Relaxed structures: R-3m MgAl2Se4(0001) on Pnma YAlO3(110)

7 cells of MgAl2Se4(0001) on 2 of YAlO3(110), with [5-4-10] along [001]; the film is strained by +2.2% and +0.8% in the plane and −0.6% along its normal. The learned potential PET-MAD placed the film on the substrate, for up to three pairs of terminations. DFT then relaxed up to 6 Å on each side of the interface, with the rest of the substrate held and the rest of the film rigid, and the same atoms of each slab alone.

The interface (64 Al, 14 Mg, 108 O, 56 Se and 36 Y atoms), relaxed in r2SCAN+rVV10:
278
Lattice="-10.336 0 0 -5.168 -9.0734 0 0 0 60.48" pbc="T T F"
O -7.953 -0.339 7.908
O -2.785 -0.339 7.908
Y -12.773 -7.302 8.122
Y -7.605 -7.302 8.122
O -10.561 -7.339 8.297
O -5.393 -7.339 8.297
O -12.017 -5.191 8.531
O -6.849 -5.191 8.531
Al -10.479 -5.78 9.313
Al -5.311 -5.78 9.313
Al -7.768 -1.21 9.358
Al -2.6 -1.21 9.358
O -13.948 -6.681 9.923
O -8.78 -6.681 9.923
Y -10.226 -8.586 10.129
Y -5.058 -8.586 10.129
O -9.881 -4.265 10.121
O -4.713 -4.265 10.121
O -6.757 -2.377 10.204
O -1.589 -2.377 10.204
O -9.268 -1.531 10.26
O -4.1 -1.531 10.26
O -12.438 -8.83 10.378
O -7.27 -8.83 10.378
Y -12.864 -4.458 10.411
Y -7.696 -4.458 10.411
O -11.37 -6.46 10.761
O -6.202 -6.46 10.761
Al -10.342 -2.783 11.183
Al -5.174 -2.783 11.183
Al -12.901 -7.288 11.429
Al -7.733 -7.288 11.429
O -14.407 -8.196 12.08
O -9.238 -8.196 12.08
Y -7.804 -1.145 12.252
Y -2.636 -1.145 12.252
O -13.347 -5.733 12.35
O -8.179 -5.733 12.35
O -11.415 -3.909 12.372
O -6.247 -3.909 12.372
O -8.844 -3.136 12.405
O -3.676 -3.136 12.405
O -10.763 -1.319 12.477
O -5.595 -1.319 12.477
Y -10.38 -5.909 12.68
Y -5.212 -5.909 12.68
O -11.853 -7.948 12.838
O -6.685 -7.948 12.838
Al -10.338 -8.838 13.496
Al -5.17 -8.838 13.496
Al -7.752 -4.29 13.461
Al -2.584 -4.29 13.461
O -8.818 -0.661 14.197
O -3.65 -0.661 14.197
Y -10.275 -2.64 14.347
Y -5.107 -2.64 14.347
O -9.907 -7.274 14.481
O -4.739 -7.274 14.481
O -11.854 -5.465 14.568
O -6.686 -5.465 14.568
O -9.27 -4.675 14.573
O -4.102 -4.675 14.573
O -7.323 -2.867 14.661
O -2.155 -2.867 14.661
Y -12.859 -7.5 14.795
Y -7.691 -7.5 14.795
O -6.234 -0.406 14.945
O -1.066 -0.406 14.945
Al -10.336 -5.847 15.647
Al -5.168 -5.847 15.647
Al -7.752 -1.31 15.647
Al -2.584 -1.31 15.647
O -9.27 -2.213 16.349
O -4.102 -2.213 16.349
Y -7.813 -4.193 16.499
Y -2.645 -4.193 16.499
O -13.349 -8.826 16.633
O -8.181 -8.826 16.633
O -11.402 -7.018 16.721
O -6.234 -7.018 16.721
O -8.818 -6.228 16.726
O -3.65 -6.228 16.726
O -10.765 -4.42 16.814
O -5.597 -4.42 16.814
Y -10.397 -9.053 16.947
Y -5.229 -9.053 16.947
O -6.686 -1.959 17.098
O -1.518 -1.959 17.098
Al -12.92 -7.399 17.799
Al -7.752 -7.399 17.799
Al -10.336 -2.863 17.799
Al -5.168 -2.863 17.799
O -8.818 -3.766 18.502
O -3.65 -3.766 18.502
Y -10.275 -5.746 18.652
Y -5.107 -5.746 18.652
O -9.907 -1.306 18.786
O -4.739 -1.306 18.786
O -11.854 -8.571 18.873
O -6.686 -8.571 18.873
O -14.438 -7.78 18.878
O -9.27 -7.78 18.878
O -12.491 -5.972 18.966
O -7.323 -5.972 18.966
Y -7.691 -1.532 19.1
Y -2.523 -1.532 19.1
O -11.402 -3.512 19.25
O -6.234 -3.512 19.25
Al -10.336 -8.952 19.952
Al -5.168 -8.952 19.952
Al -7.752 -4.415 19.952
Al -2.584 -4.415 19.952
O -9.27 -5.319 20.654
O -4.102 -5.319 20.654
Y -12.981 -7.298 20.804
Y -7.813 -7.298 20.804
O -8.181 -2.858 20.938
O -3.013 -2.858 20.938
O -6.234 -1.05 21.026
O -1.066 -1.05 21.026
O -8.818 -0.26 21.031
O -3.65 -0.26 21.031
O -10.765 -7.525 21.119
O -5.597 -7.525 21.119
Y -10.397 -3.085 21.252
Y -5.229 -3.085 21.252
O -11.854 -5.065 21.403
O -6.686 -5.065 21.403
Al -10.334 -5.962 22.102
Al -5.168 -5.963 22.095
Al -7.749 -1.437 22.136
Al -2.586 -1.437 22.133
O -8.828 -6.855 22.764
O -13.988 -6.841 22.776
Y -10.288 -8.892 22.919
Y -5.132 -8.899 22.915
O -9.913 -4.403 23.119
O -12.49 -9.067 23.244
O -7.335 -9.066 23.242
O -4.748 -4.424 23.152
O -6.656 -2.594 23.2
O -1.489 -2.585 23.194
O -9.253 -1.818 23.227
O -4.09 -1.827 23.233
Y -12.863 -4.579 23.348
Y -7.712 -4.577 23.341
O -11.427 -6.602 23.528
O -6.278 -6.614 23.502
Al -12.922 -7.517 24.167
Al -7.776 -7.514 24.168
Al -10.327 -2.941 24.413
Al -5.172 -2.948 24.43
O -14.463 -8.332 24.83
O -9.3 -8.347 24.849
O -13.366 -5.978 25.248
O -8.236 -5.974 25.204
Y -7.821 -1.255 25.201
Y -2.636 -1.267 25.185
O -11.399 -4.186 25.326
Y -5.242 -6.196 25.399
O -6.248 -4.204 25.367
O -3.587 -3.361 25.408
O -8.754 -3.348 25.391
Y -10.445 -6.224 25.496
O -5.636 -1.476 25.497
O -10.784 -1.449 25.47
O -11.883 -8.14 25.671
O -6.718 -8.129 25.667
Al -12.881 -4.503 26.247
Al -7.765 -4.53 26.241
Al -15.382 -8.984 26.271
Al -10.202 -9.032 26.294
O -3.495 -0.554 27.064
O -8.695 -0.501 27.071
O -10.117 -7.48 27.306
O -4.952 -7.384 27.255
Y -13.085 -7.471 27.472
Y -7.895 -7.526 27.491
O -7.728 -5.372 27.716
O -12.639 -5.347 27.702
Se -9.983 -5.677 30.215
Se -6.258 -4.355 30.226
Se -2.609 -3.082 30.206
Se -9.256 -1.822 30.234
Se -7.071 -8.265 30.342
Se -5.595 -0.505 30.259
Se -13.667 -7.037 30.412
Al -9.351 -7.809 31.303
Al -5.593 -6.473 31.287
Al -12.167 -5.206 31.253
Al -8.498 -3.971 31.259
Al -4.806 -2.666 31.293
Al -1.126 -1.44 31.284
Al -7.792 -0.162 31.346
Se -9.295 -7.821 33.588
Se -5.597 -6.524 33.575
Se -12.238 -5.219 33.556
Se -8.538 -3.937 33.56
Se -4.845 -2.625 33.585
Se -1.162 -1.329 33.57
Se -7.809 -0.059 33.623
Mg -7.061 -8.257 34.995
Mg -13.706 -6.961 34.995
Mg -10.014 -5.664 34.995
Mg -6.323 -4.368 34.995
Mg -2.631 -3.072 34.995
Mg -9.276 -1.776 34.995
Mg -5.585 -0.48 34.995
Se -15.173 -8.696 36.41
Se -11.482 -7.4 36.41
Se -7.79 -6.104 36.41
Se -4.099 -4.807 36.41
Se -10.743 -3.511 36.41
Se -7.052 -2.215 36.41
Se -3.36 -0.919 36.41
Al -15.187 -8.682 38.699
Al -11.496 -7.386 38.699
Al -7.804 -6.09 38.699
Al -4.113 -4.794 38.699
Al -10.757 -3.498 38.699
Al -7.066 -2.201 38.699
Al -3.375 -0.905 38.699
Se -7.074 -8.246 39.727
Se -13.719 -6.95 39.727
Se -10.028 -5.653 39.727
Se -6.336 -4.357 39.727
Se -2.645 -3.061 39.727
Se -9.289 -1.765 39.727
Se -5.598 -0.469 39.727
Se -15.168 -8.696 43.047
Se -11.476 -7.4 43.047
Se -7.785 -6.104 43.047
Se -4.093 -4.807 43.047
Se -10.738 -3.511 43.047
Se -7.047 -2.215 43.047
Se -3.355 -0.919 43.047
Al -7.054 -8.261 44.075
Al -13.699 -6.965 44.075
Al -10.007 -5.669 44.075
Al -6.316 -4.372 44.075
Al -2.624 -3.076 44.075
Al -9.269 -1.78 44.075
Al -5.577 -0.484 44.075
Se -7.071 -8.25 46.363
Se -13.715 -6.954 46.363
Se -10.024 -5.658 46.363
Se -6.332 -4.362 46.363
Se -2.641 -3.065 46.363
Se -9.286 -1.769 46.363
Se -5.594 -0.473 46.363
Mg -15.182 -8.689 47.779
Mg -11.491 -7.393 47.779
Mg -7.799 -6.096 47.779
Mg -4.108 -4.8 47.779
Mg -10.753 -3.504 47.779
Mg -7.061 -2.208 47.779
Mg -3.37 -0.912 47.779
Se -9.267 -7.832 49.194
Se -5.576 -6.536 49.194
Se -12.22 -5.24 49.194
Se -8.529 -3.944 49.194
Se -4.838 -2.647 49.194
Se -1.146 -1.351 49.194
Se -7.791 -0.055 49.194
Al -9.301 -7.82 51.481
Al -5.61 -6.524 51.481
Al -12.254 -5.227 51.481
Al -8.563 -3.931 51.481
Al -4.871 -2.635 51.481
Al -1.18 -1.339 51.481
Al -7.825 -0.043 51.481
Se -15.215 -8.68 52.514
Se -11.523 -7.384 52.514
Se -7.832 -6.088 52.514
Se -4.14 -4.791 52.514
Se -10.785 -3.495 52.514
Se -7.093 -2.199 52.514
Se -3.402 -0.903 52.514

The strained slab of R-3m MgAl2Se4(0001) alone (28 Al, 14 Mg and 56 Se atoms), relaxed in r2SCAN+rVV10:
98
Lattice="-10.336 0 0 -5.168 -9.0734 0 0 0 35.84" pbc="T T F"
Se -7.038 -8.274 6.794
Se -13.683 -6.978 6.794
Se -9.991 -5.682 6.794
Se -6.3 -4.386 6.794
Se -2.608 -3.09 6.794
Se -9.253 -1.793 6.794
Se -5.562 -0.497 6.794
Al -9.259 -7.838 7.826
Al -5.568 -6.542 7.826
Al -12.212 -5.246 7.826
Al -8.521 -3.95 7.826
Al -4.829 -2.654 7.826
Al -1.138 -1.357 7.826
Al -7.782 -0.061 7.826
Se -9.298 -7.808 10.112
Se -5.606 -6.512 10.112
Se -12.251 -5.215 10.112
Se -8.56 -3.919 10.112
Se -4.868 -2.623 10.112
Se -1.177 -1.327 10.112
Se -7.821 -0.031 10.112
Mg -7.074 -8.244 11.527
Mg -13.719 -6.948 11.527
Mg -10.028 -5.651 11.527
Mg -6.336 -4.355 11.527
Mg -2.645 -3.059 11.527
Mg -9.289 -1.763 11.527
Mg -5.598 -0.467 11.527
Se -15.187 -8.683 12.942
Se -11.495 -7.387 12.942
Se -7.804 -6.091 12.942
Se -4.112 -4.794 12.942
Se -10.757 -3.498 12.942
Se -7.065 -2.202 12.942
Se -3.374 -0.906 12.942
Al -15.201 -8.669 15.231
Al -11.509 -7.373 15.231
Al -7.818 -6.077 15.231
Al -4.126 -4.781 15.231
Al -10.771 -3.485 15.231
Al -7.08 -2.188 15.231
Al -3.388 -0.892 15.231
Se -7.088 -8.233 16.259
Se -13.733 -6.937 16.259
Se -10.041 -5.64 16.259
Se -6.35 -4.344 16.259
Se -2.658 -3.048 16.259
Se -9.303 -1.752 16.259
Se -5.612 -0.456 16.259
Se -15.181 -8.683 19.579
Se -11.49 -7.387 19.579
Se -7.799 -6.091 19.579
Se -4.107 -4.794 19.579
Se -10.752 -3.498 19.579
Se -7.06 -2.202 19.579
Se -3.369 -0.906 19.579
Al -7.067 -8.248 20.607
Al -13.712 -6.952 20.607
Al -10.021 -5.656 20.607
Al -6.329 -4.359 20.607
Al -2.638 -3.063 20.607
Al -9.282 -1.767 20.607
Al -5.591 -0.471 20.607
Se -7.084 -8.237 22.895
Se -13.729 -6.941 22.895
Se -10.037 -5.645 22.895
Se -6.346 -4.348 22.895
Se -2.655 -3.052 22.895
Se -9.299 -1.756 22.895
Se -5.608 -0.46 22.895
Mg -15.196 -8.676 24.312
Mg -11.504 -7.38 24.312
Mg -7.813 -6.083 24.312
Mg -4.121 -4.787 24.312
Mg -10.766 -3.491 24.312
Mg -7.074 -2.195 24.312
Mg -3.383 -0.899 24.312
Se -9.281 -7.819 25.726
Se -5.589 -6.523 25.726
Se -12.234 -5.227 25.726
Se -8.543 -3.931 25.726
Se -4.851 -2.634 25.726
Se -1.16 -1.338 25.726
Se -7.804 -0.042 25.726
Al -9.315 -7.807 28.013
Al -5.623 -6.511 28.013
Al -12.268 -5.214 28.013
Al -8.576 -3.918 28.013
Al -4.885 -2.622 28.013
Al -1.193 -1.326 28.013
Al -7.838 -0.03 28.013
Se -15.228 -8.667 29.047
Se -11.537 -7.371 29.047
Se -7.845 -6.074 29.047
Se -4.154 -4.778 29.047
Se -10.798 -3.482 29.047
Se -7.107 -2.186 29.047
Se -3.415 -0.89 29.047

The interface (64 Al, 14 Mg, 108 O, 56 Se and 36 Y atoms), relaxed in r2SCAN+rVV10:
278
Lattice="-10.336 0 0 -5.168 -9.0734 0 0 0 57.6" pbc="T T F"
O -8.19 -2.533 6.737
O -3.022 -2.533 6.737
Y -10.291 -2.723 6.947
Y -5.123 -2.723 6.947
O -11.321 -4.767 6.975
O -6.153 -4.767 6.975
O -6.027 -0.744 6.954
O -0.859 -0.744 6.954
Al -7.548 -1.295 7.831
Al -2.38 -1.295 7.831
Al -10.288 -5.632 8.052
Al -5.12 -5.632 8.052
O -14.125 -6.733 8.295
O -8.957 -6.733 8.295
Y -10.331 -8.648 8.62
Y -5.163 -8.648 8.62
O -9.728 -4.125 8.823
O -4.56 -4.125 8.823
O -12.544 -8.845 8.939
O -7.375 -8.845 8.939
Y -12.729 -4.375 8.858
Y -7.561 -4.375 8.858
O -6.601 -2.406 8.933
O -1.433 -2.406 8.933
O -9.227 -1.506 8.898
O -4.059 -1.506 8.898
O -11.447 -6.389 9.182
O -6.279 -6.389 9.182
Al -12.989 -7.27 9.86
Al -7.821 -7.27 9.86
Al -10.266 -2.73 9.985
Al -5.098 -2.73 9.985
O -14.47 -8.15 10.633
O -9.303 -8.15 10.633
O -13.379 -5.68 10.803
O -8.211 -5.68 10.803
Y -7.814 -1.057 10.809
Y -2.646 -1.057 10.809
O -11.362 -3.938 10.999
O -6.194 -3.938 10.999
O -8.804 -3.061 11.078
O -3.636 -3.061 11.078
O -10.769 -1.302 11.119
O -5.601 -1.302 11.119
Y -10.413 -5.963 11.268
Y -5.245 -5.963 11.268
O -11.878 -7.907 11.374
O -6.71 -7.907 11.374
Al -7.754 -4.28 12.032
Al -2.586 -4.28 12.032
Al -10.343 -8.828 12.083
Al -5.175 -8.828 12.083
O -8.818 -0.661 12.789
O -3.65 -0.661 12.789
Y -10.275 -2.64 12.939
Y -5.107 -2.64 12.939
O -9.907 -7.274 13.073
O -4.739 -7.274 13.073
O -11.854 -5.465 13.16
O -6.686 -5.465 13.16
O -9.27 -4.675 13.166
O -4.102 -4.675 13.166
O -7.323 -2.867 13.253
O -2.155 -2.867 13.253
Y -12.859 -7.5 13.387
Y -7.691 -7.5 13.387
O -6.234 -0.406 13.537
O -1.066 -0.406 13.537
Al -10.336 -5.847 14.239
Al -5.168 -5.847 14.239
Al -7.752 -1.31 14.239
Al -2.584 -1.31 14.239
O -9.27 -2.213 14.941
O -4.102 -2.213 14.941
Y -7.813 -4.193 15.091
Y -2.645 -4.193 15.091
O -13.349 -8.826 15.225
O -8.181 -8.826 15.225
O -11.402 -7.018 15.313
O -6.234 -7.018 15.313
O -8.818 -6.228 15.318
O -3.65 -6.228 15.318
O -10.765 -4.42 15.406
O -5.597 -4.42 15.406
Y -10.397 -9.053 15.54
Y -5.229 -9.053 15.54
O -6.686 -1.959 15.69
O -1.518 -1.959 15.69
Al -12.92 -7.399 16.392
Al -7.752 -7.399 16.392
Al -10.336 -2.863 16.392
Al -5.168 -2.863 16.392
O -8.818 -3.766 17.094
O -3.65 -3.766 17.094
Y -10.275 -5.746 17.244
Y -5.107 -5.746 17.244
O -9.907 -1.306 17.378
O -4.739 -1.306 17.378
O -11.854 -8.571 17.465
O -6.686 -8.571 17.465
O -14.438 -7.78 17.471
O -9.27 -7.78 17.471
O -12.491 -5.972 17.558
O -7.323 -5.972 17.558
Y -7.691 -1.532 17.692
Y -2.523 -1.532 17.692
O -11.402 -3.512 17.842
O -6.234 -3.512 17.842
Al -10.336 -8.952 18.544
Al -5.168 -8.952 18.544
Al -7.752 -4.415 18.544
Al -2.584 -4.415 18.544
O -9.27 -5.319 19.246
O -4.102 -5.319 19.246
Y -12.981 -7.298 19.396
Y -7.813 -7.298 19.396
O -8.181 -2.858 19.53
O -3.013 -2.858 19.53
O -6.234 -1.05 19.618
O -1.066 -1.05 19.618
O -8.818 -0.26 19.623
O -3.65 -0.26 19.623
O -10.765 -7.525 19.711
O -5.597 -7.525 19.711
Y -10.397 -3.085 19.845
Y -5.229 -3.085 19.845
O -11.854 -5.065 19.995
O -6.686 -5.065 19.995
Al -10.331 -5.971 20.696
Al -5.162 -5.975 20.697
Al -7.751 -1.44 20.732
Al -2.587 -1.449 20.761
O -13.969 -6.886 21.409
O -8.798 -6.892 21.422
Y -10.251 -8.841 21.514
Y -5.109 -8.842 21.514
O -9.898 -4.433 21.678
O -4.757 -4.432 21.674
O -11.853 -2.667 21.695
O -6.717 -2.652 21.727
O -9.298 -1.787 21.785
O -4.163 -1.797 21.755
Y -12.874 -4.655 21.956
Y -7.684 -4.676 21.976
O -2.134 -0.055 21.996
O -7.294 -0.035 21.965
O -11.38 -6.646 22.138
O -6.2 -6.664 22.16
Al -10.408 -3.002 22.8
Al -5.238 -2.984 22.797
Al -12.854 -7.514 22.912
Al -7.679 -7.545 22.933
O -14.382 -8.393 23.59
O -9.219 -8.409 23.618
O -13.304 -5.935 23.832
O -3.737 -3.298 23.818
Y -7.941 -1.352 23.838
O -8.112 -5.97 23.853
O -11.457 -4.221 23.87
O -6.282 -4.218 23.884
O -8.901 -3.333 23.853
O -10.905 -1.582 23.934
O -5.782 -1.59 23.965
Y -10.342 -6.157 24.131
Y -2.745 -1.349 24.05
Y -5.168 -6.14 24.166
O -11.719 -8.051 24.469
O -6.526 -8.079 24.518
Al -10.345 -0.09 24.723
Al -5.229 -0.079 24.73
Al -7.962 -4.462 24.95
Al -2.776 -4.381 24.915
O -9.503 -5.006 25.805
O -4.265 -4.938 25.826
Y -10.331 -2.985 25.844
O -9.3 -0.963 25.78
O -4.216 -0.918 25.838
Y -5.24 -2.987 25.855
O -2.15 -3.031 25.916
O -7.327 -3.28 26.087
Se -13.621 -8.596 28.634
Se -9.961 -7.343 28.604
Se -6.264 -6.052 28.616
Se -1.798 -0.854 28.635
Se -12.888 -4.764 28.705
Se -9.274 -3.413 28.738
Se -5.508 -2.18 28.777
Al -8.488 -5.637 29.645
Al -5.509 -8.198 29.678
Al -12.155 -6.909 29.715
Al -4.776 -4.386 29.716
Al -11.487 -3.001 29.748
Al -7.783 -1.663 29.679
Al -4.006 -0.381 29.655
Se -8.504 -5.574 31.942
Se -5.544 -8.168 31.97
Se -12.182 -6.881 32.002
Se -4.813 -4.296 31.998
Se -11.47 -2.977 32.026
Se -7.765 -1.686 31.97
Se -4.065 -0.39 31.952
Mg -13.661 -8.607 33.396
Mg -9.97 -7.311 33.396
Mg -6.278 -6.015 33.396
Mg -12.923 -4.719 33.396
Mg -9.231 -3.423 33.396
Mg -5.54 -2.126 33.396
Mg -1.849 -0.83 33.396
Se -11.437 -9.047 34.81
Se -7.746 -7.75 34.81
Se -4.054 -6.454 34.81
Se -10.699 -5.158 34.81
Se -7.007 -3.862 34.81
Se -3.316 -2.566 34.81
Se -9.961 -1.269 34.81
Al -11.451 -9.033 37.1
Al -7.76 -7.737 37.1
Al -4.068 -6.441 37.1
Al -10.713 -5.144 37.1
Al -7.021 -3.848 37.1
Al -3.33 -2.552 37.1
Al -9.975 -1.256 37.1
Se -13.675 -8.596 38.127
Se -9.983 -7.3 38.127
Se -6.292 -6.004 38.127
Se -12.936 -4.708 38.127
Se -9.245 -3.412 38.127
Se -5.554 -2.115 38.127
Se -1.862 -0.819 38.127
Se -11.432 -9.047 41.447
Se -7.741 -7.75 41.447
Se -4.049 -6.454 41.447
Se -10.694 -5.158 41.447
Se -7.002 -3.862 41.447
Se -3.311 -2.566 41.447
Se -9.955 -1.269 41.447
Al -13.654 -8.612 42.475
Al -9.963 -7.316 42.475
Al -6.271 -6.019 42.475
Al -12.916 -4.723 42.475
Al -9.224 -3.427 42.475
Al -5.533 -2.131 42.475
Al -1.841 -0.834 42.475
Se -13.671 -8.601 44.764
Se -9.979 -7.304 44.764
Se -6.288 -6.008 44.764
Se -12.933 -4.712 44.764
Se -9.241 -3.416 44.764
Se -5.55 -2.12 44.764
Se -1.858 -0.824 44.764
Mg -11.446 -9.04 46.18
Mg -7.755 -7.743 46.18
Mg -4.063 -6.447 46.18
Mg -10.708 -5.151 46.18
Mg -7.017 -3.855 46.18
Mg -3.325 -2.559 46.18
Mg -9.97 -1.262 46.18
Se -5.531 -8.183 47.594
Se -12.176 -6.887 47.594
Se -8.485 -5.59 47.594
Se -4.793 -4.294 47.594
Se -11.438 -2.998 47.594
Se -7.746 -1.702 47.594
Se -4.055 -0.406 47.594
Al -5.565 -8.17 49.882
Al -12.21 -6.874 49.882
Al -8.518 -5.578 49.882
Al -4.827 -4.282 49.882
Al -11.472 -2.986 49.882
Al -7.78 -1.689 49.882
Al -4.089 -0.393 49.882
Se -11.479 -9.03 50.915
Se -7.787 -7.734 50.915
Se -4.096 -6.438 50.915
Se -10.74 -5.142 50.915
Se -7.049 -3.846 50.915
Se -3.357 -2.55 50.915
Se -10.002 -1.253 50.915
